Relaxed point defects in GeSi3 (P-4m2)

Each is one defect in a periodic cell, named by the atoms that it adds and removes. Nearby atoms may have rearranged, and its site needn't be the most stable one. Unless it was free, the lattice is the bulk crystal's, which may come from another functional.

One interstitial Pb atom (Ge12PbSi36, charge +2), loosely relaxed in r2SCAN:
49
Lattice="-3.8848 -7.7696 -5.4928 3.8848 -7.7696 5.4928 -7.7696 3.8848 5.4928" pbc="T T T"
Si -1.941 -9.702 -2.739
Si -5.985 -5.841 -2.639
Si -1.957 -5.827 -2.606
Si -1.996 -11.66 -1.443
Si -5.843 -7.8 -1.366
Si -1.941 -7.801 -1.362
Si -5.79 -3.861 -1.408
Si -1.921 -3.843 -1.374
Ge -0.116 -11.564 0
Ge -7.762 -7.776 0.043
Ge -3.892 -7.758 0.006
Ge 0.008 -7.763 0.011
Ge -7.682 -3.961 0.013
Ge -3.858 -3.861 -0.001
Ge -0.09 -0.12 -0.013
Si -3.863 -9.712 1.361
Si -0.009 -9.676 1.421
Si -7.772 -5.85 1.424
Si -3.847 -5.806 1.364
Si 0.002 -5.831 1.394
Si 0.005 -1.988 1.429
Si -3.845 -1.935 1.398
Si -0.2 -13.616 1.539
Si -7.594 -1.932 1.554
Si -5.831 -9.704 2.627
Si -1.956 -9.704 2.743
Si -1.933 -5.813 2.734
Si 1.929 -5.837 2.743
Si -5.797 -5.677 2.656
Si -1.935 -1.944 2.761
Si -5.679 -1.932 2.863
Si -5.814 -11.827 3.946
Si -5.828 -7.591 3.945
Si 1.909 -7.786 4.043
Si -1.904 -7.758 4.05
Si -5.809 -3.876 4.126
Si -1.951 -3.889 4.08
Si -5.8 0.005 4.133
Pb -5.841 -9.707 5.508
Ge 0.012 -7.788 5.478
Ge -3.797 -7.675 5.473
Ge -3.866 -3.891 5.499
Ge -0.021 -3.887 5.48
Ge -7.751 -0.01 5.508
Si -0.013 -5.843 6.841
Si -3.909 -5.806 6.886
Si -3.928 -1.956 6.878
Si -1.946 -5.969 8.141
Si -5.83 -5.841 8.226

One interstitial Pb atom (Ge12PbSi36), loosely relaxed in r2SCAN:
49
Lattice="-3.8848 -7.7696 -5.4928 3.8848 -7.7696 5.4928 -7.7696 3.8848 5.4928" pbc="T T T"
Si -1.953 -9.701 -2.693
Si -1.978 -5.796 -2.697
Si -5.983 -5.824 -2.63
Si -1.952 -11.658 -1.386
Si -5.846 -7.785 -1.353
Si -1.92 -7.738 -1.396
Si -5.831 -3.858 -1.406
Si -1.946 -3.873 -1.343
Ge 0.012 -7.764 0.022
Ge -3.859 -7.745 -0.025
Ge -3.894 -3.887 0.029
Ge 0.004 -3.892 0.045
Ge -0.041 -11.661 0.062
Ge -7.766 -7.793 0.069
Ge -7.562 -3.922 0.209
Ge -0.471 -0.085 0.359
Si -3.827 -9.717 1.321
Si 0.012 -9.697 1.431
Si -3.892 -5.83 1.402
Si 0.008 -5.841 1.433
Si -3.904 -1.959 1.424
Si -7.768 -5.89 1.497
Si -0.058 -2.038 1.534
Si -7.771 -1.877 1.488
Si -0.179 -13.555 1.593
Si -5.761 -9.533 2.601
Si -1.947 -9.689 2.741
Si 1.96 -9.742 2.774
Si -5.806 -5.759 2.788
Si -1.958 -5.836 2.761
Si 1.955 -5.829 2.783
Si -2.006 -1.985 2.838
Si -5.811 -1.884 2.822
Si -4.566 -11.719 3.202
Si -1.999 -7.778 4.074
Si 1.881 -7.802 4.069
Si -5.841 -7.686 4.12
Si -1.995 -3.925 4.138
Si -5.821 -3.837 4.111
Si -5.808 0.04 4.15
Pb -6.081 -10.556 5.094
Ge -0.043 -7.85 5.428
Ge -3.896 -7.748 5.516
Ge -3.908 -3.921 5.545
Ge -0.018 -3.935 5.487
Si -0.021 -5.93 6.831
Si -3.884 -5.842 6.93
Si -3.896 -1.97 6.912
Si -1.913 -5.891 8.208

One interstitial Pb atom (Ge12PbSi36, charge -2), loosely relaxed in r2SCAN:
49
Lattice="-3.8848 -7.7696 -5.4928 3.8848 -7.7696 5.4928 -7.7696 3.8848 5.4928" pbc="T T T"
Pb -3.604 -6.946 -4.516
Si -1.937 -9.727 -2.701
Si -5.759 -5.879 -2.708
Si -1.937 -11.692 -1.409
Si -5.817 -7.795 -1.387
Si -1.963 -7.762 -1.411
Si -5.818 -3.894 -1.397
Si -1.876 -3.817 -1.306
Ge -7.76 -7.777 0.035
Ge -3.875 -7.789 0.027
Ge -0.021 -7.787 -0.001
Ge -7.769 -3.881 0.048
Ge 0.052 -3.974 0.132
Ge -3.877 -3.909 0.06
Si -0.061 -9.758 1.328
Si -3.882 -9.735 1.416
Si -3.884 -5.864 1.443
Si -0.01 -5.931 1.438
Si -7.775 -5.839 1.436
Si -7.757 -1.942 1.448
Si -3.872 -1.949 1.441
Si 0.004 -1.982 1.451
Si 0.101 -12.253 2.384
Si 1.891 -9.771 2.676
Si 1.939 -5.84 2.743
Si -5.824 -9.715 2.762
Si -1.942 -9.72 2.757
Si -1.933 -5.868 2.788
Si -5.826 -5.836 2.785
Si -1.919 -1.975 2.784
Si -5.805 -1.927 2.777
Si -9.599 -1.864 2.899
Si -5.769 -11.672 4.024
Si 1.891 -7.802 3.965
Si -5.796 -7.784 4.109
Si -1.928 -7.807 4.113
Si -5.833 -3.882 4.104
Si -1.937 -3.916 4.106
Si -5.818 0.002 4.112
Ge -7.791 2.652 4.519
Ge -7.755 -7.84 5.474
Ge -3.859 -7.785 5.536
Ge 0.06 -7.82 5.478
Ge -3.882 -3.914 5.522
Ge 0.023 -3.924 5.516
Si 0.118 -5.903 6.865
Si -3.854 -5.838 6.942
Si -3.885 -1.964 6.91
Si -1.821 -5.869 8.193

One interstitial Pb atom (Ge12PbSi36, charge -4), loosely relaxed in r2SCAN:
49
Lattice="-3.8848 -7.7696 -5.4928 3.8848 -7.7696 5.4928 -7.7696 3.8848 5.4928" pbc="T T T"
Pb -3.807 -7.77 -3.918
Si -5.826 -5.837 -2.676
Si -1.99 -11.62 -1.501
Si -5.799 -7.777 -1.378
Si -5.85 -3.869 -1.372
Si -1.943 -3.83 -1.385
Si -1.859 -7.718 -1.316
Ge -3.866 -11.669 -0.001
Ge -3.836 -7.753 0.037
Ge -3.881 -3.896 0.032
Ge -7.795 -3.808 0.05
Ge 0.041 -7.783 0.096
Ge -7.738 -7.718 0.053
Si -0.039 -9.878 1.27
Si -0.018 -5.735 1.296
Si -3.848 -9.713 1.394
Si -7.775 -5.754 1.435
Si -3.835 -1.919 1.394
Si -3.873 -5.826 1.457
Si -7.755 -1.892 1.45
Si 0.07 -12.59 2.125
Si 0.06 -3.028 2.181
Si 1.847 -9.769 2.639
Si -1.905 -9.744 2.736
Si -5.785 -9.631 2.705
Si -5.821 -5.77 2.786
Si -1.887 -5.836 2.751
Si -9.664 -5.704 2.806
Si -5.773 -1.885 2.763
Si -1.937 -1.942 2.802
Si -9.601 -1.902 2.883
Si 1.878 -7.762 3.825
Si -5.743 -11.581 3.975
Si -1.905 -7.787 4.047
Si -5.799 -7.74 4.085
Si -1.962 -3.919 4.113
Si -5.822 -3.829 4.116
Si -5.766 0.088 4.071
Ge -7.811 -7.965 5.374
Ge 0.091 -7.792 5.418
Ge -7.753 0.213 5.42
Ge -3.836 -7.743 5.494
Ge -3.883 -3.897 5.548
Si 0.106 -5.871 6.822
Si -3.892 -1.918 6.904
Si -3.876 -5.821 6.954
Si -5.887 -1.878 8.149
Si -1.821 -5.782 8.169
Ge -3.891 -4.801 10.104

One interstitial Pb atom (Ge12PbSi36, charge -3, atomic moments summing to 0.4 μB), loosely relaxed in r2SCAN:
49
Lattice="-3.8848 -7.7696 -5.4928 3.8848 -7.7696 5.4928 -7.7696 3.8848 5.4928" pbc="T T T"
Pb -3.82 -7.752 -3.873
Si -5.843 -5.818 -2.665
Si -1.999 -11.664 -1.481
Si -5.813 -7.767 -1.37
Si -1.88 -7.723 -1.352
Si -5.842 -3.856 -1.371
Si -1.95 -3.821 -1.394
Ge -3.873 -11.669 0.009
Ge -7.76 -7.727 0.044
Ge -3.841 -7.748 0.022
Ge -3.878 -3.891 0.033
Ge -7.787 -3.817 0.037
Ge 0.032 -7.77 0.061
Si -0.035 -9.841 1.26
Si -0.013 -5.746 1.3
Si -3.845 -9.704 1.384
Si -7.771 -5.769 1.422
Si -3.868 -5.822 1.449
Si -7.747 -1.894 1.43
Si -3.837 -1.925 1.399
Si 0.06 -12.584 2.112
Si 0.053 -2.993 2.186
Si 1.85 -9.764 2.635
Si -1.901 -9.733 2.726
Si -5.784 -9.626 2.693
Si -1.885 -5.833 2.748
Si -9.635 -5.758 2.834
Si -5.821 -5.771 2.777
Si -1.961 -1.956 2.838
Si -5.778 -1.887 2.757
Si -9.594 -1.889 2.865
Si 1.911 -7.78 3.857
Si -5.728 -11.574 3.959
Si -1.891 -7.784 4.054
Si -5.803 -7.739 4.077
Si -1.962 -3.926 4.125
Si -5.817 -3.83 4.11
Si -5.784 0.084 4.07
Ge -7.809 -7.916 5.379
Ge 0.104 -7.793 5.426
Ge -7.757 0.197 5.426
Ge -3.839 -7.748 5.483
Ge -3.889 -3.902 5.547
Si 0.094 -5.871 6.833
Si -3.878 -5.832 6.945
Si -3.891 -1.923 6.9
Si -1.834 -5.783 8.175
Si -5.878 -1.91 8.155
Ge -3.844 -4.804 10.146

One interstitial Pb atom (Ge12PbSi36, charge -1, atomic moments summing to 0.3 μB), relaxed in r2SCAN:
49
Lattice="-3.8848 -7.7696 -5.4928 3.8848 -7.7696 5.4928 -7.7696 3.8848 5.4928" pbc="T T T"
Pb -3.716 -6.866 -4.592
Si -1.93 -9.716 -2.71
Si -5.807 -5.842 -2.671
Si -1.858 -5.79 -2.608
Si -1.947 -11.677 -1.419
Si -5.803 -7.788 -1.38
Si -1.933 -7.775 -1.378
Si -5.839 -3.864 -1.357
Si -1.887 -3.84 -1.319
Ge -3.858 -11.679 0.021
Ge -7.76 -7.781 0.02
Ge -3.864 -7.783 0.034
Ge 0.047 -4.024 0.112
Ge -7.784 -3.879 0.064
Ge -3.876 -3.904 0.063
Si -0.025 -9.785 1.374
Si -3.869 -9.732 1.418
Si 0.002 -5.957 1.447
Si -3.872 -5.854 1.443
Si -7.769 -5.844 1.427
Si 0.015 -2.041 1.44
Si -7.769 -1.937 1.446
Si -3.867 -1.946 1.437
Si 0.061 -12.259 2.399
Si -5.819 -9.717 2.751
Si -1.936 -9.712 2.766
Si -1.925 -5.858 2.787
Si -5.822 -5.834 2.769
Si -1.915 -1.96 2.775
Si -5.81 -1.937 2.767
Si -5.758 -11.673 4.026
Si 1.918 -7.785 4.008
Si -5.8 -7.782 4.09
Si -1.927 -7.792 4.115
Si -5.824 -3.889 4.093
Si -1.92 -3.903 4.101
Si -5.821 -0.009 4.107
Ge -7.768 2.609 4.573
Ge -7.76 -7.835 5.454
Ge -3.869 -7.792 5.518
Ge 0.053 -7.81 5.488
Ge -7.757 -3.942 5.507
Ge -3.872 -3.91 5.495
Si 0.093 -5.878 6.869
Si -3.852 -5.84 6.902
Si -3.876 -1.967 6.894
Si -5.833 -5.861 8.199
Si -1.851 -5.872 8.194
Si -5.813 -1.955 8.238

One interstitial Pb atom (Ge12PbSi36, charge +1, atomic moments summing to 0.4 μB), loosely relaxed in r2SCAN:
49
Lattice="-3.8848 -7.7696 -5.4928 3.8848 -7.7696 5.4928 -7.7696 3.8848 5.4928" pbc="T T T"
Si -1.935 -9.666 -2.689
Si -5.84 -5.793 -2.66
Si -1.927 -5.785 -2.677
Si -1.928 -11.621 -1.389
Si -5.816 -7.762 -1.366
Si -1.913 -7.729 -1.365
Si -1.947 -3.858 -1.336
Si -5.812 -3.825 -1.347
Ge -3.883 -11.637 -0.02
Ge 0.005 -11.606 0.02
Ge -7.746 -7.756 0.049
Ge -3.862 -7.696 0.001
Ge 0.009 -3.851 0.037
Ge 0.012 -7.735 0.05
Ge -3.869 -3.858 0.082
Ge -7.725 -3.859 0.157
Ge -0.883 0.045 0.714
Si -3.82 -9.663 1.353
Si 0.038 -9.675 1.433
Si -3.883 -5.803 1.44
Si 0.015 -5.798 1.44
Si -0.011 -13.45 1.533
Si -7.765 -5.841 1.47
Si -7.774 -1.879 1.47
Si -3.896 -1.931 1.456
Si -0.048 -2.012 1.561
Si -5.783 -9.61 2.687
Si -1.914 -9.67 2.755
Si 1.968 -9.708 2.808
Si -5.818 -5.805 2.794
Si -1.941 -5.816 2.777
Si 1.959 -5.799 2.788
Si -5.827 -1.931 2.802
Si -1.993 -1.984 2.866
Si -4.266 -11.672 3.046
Si -2.015 -7.76 4.078
Si -5.823 -7.741 4.116
Si 1.842 -7.749 4.106
Si -5.834 -3.869 4.129
Si -5.798 -0.006 4.139
Si -1.998 -3.921 4.16
Pb -6.474 -11.654 4.533
Ge -3.904 -7.756 5.519
Ge -0.103 -7.816 5.473
Ge -3.916 -3.894 5.557
Si 0.07 -5.854 6.845
Si -3.886 -5.832 6.927
Si -3.886 -1.94 6.915
Si -1.889 -5.933 8.183
